Relaxed structures: Fm-3m Ir(110) on P42/mnm SnO2(100)

3 cells of Ir(110) on 2 of SnO2(100), with [1-1-2] along [010]; the film is strained by +1.2% and −3.4% in the plane and +0.8% along its normal. The learned potential PET-MAD placed the film on the substrate, for up to three pairs of terminations. DFT then relaxed up to 6 Å on each side of the interface, with the rest of the substrate held and the rest of the film rigid, and the same atoms of each slab alone.

The strained slab of Fm-3m Ir(110) alone (Ir27), relaxed in r2SCAN+rVV10:
27
Lattice="0 4.7519 0 -6.4097 0 0 0 0 24" pbc="T T F"
Ir -3.036 1.273 6.663
Ir -5.172 2.857 6.663
Ir -0.899 4.441 6.663
Ir -5.172 0.48 7.88
Ir -0.899 2.064 7.88
Ir -3.035 3.648 7.88
Ir -3.036 1.272 9.289
Ir -5.173 2.857 9.289
Ir -0.899 4.441 9.289
Ir -5.174 0.481 10.658
Ir -0.901 2.065 10.658
Ir -3.037 3.649 10.658
Ir -3.037 1.273 12.009
Ir -5.174 2.857 12.009
Ir -0.901 4.441 12.009
Ir -5.174 0.48 13.334
Ir -0.901 2.064 13.334
Ir -3.037 3.648 13.334
Ir -3.038 1.274 14.719
Ir -5.175 2.858 14.719
Ir -0.901 4.442 14.719
Ir -5.172 0.48 16.12
Ir -0.899 2.064 16.12
Ir -3.035 3.648 16.12
Ir -3.033 1.27 17.338
Ir -5.17 2.854 17.338
Ir -0.897 4.439 17.338
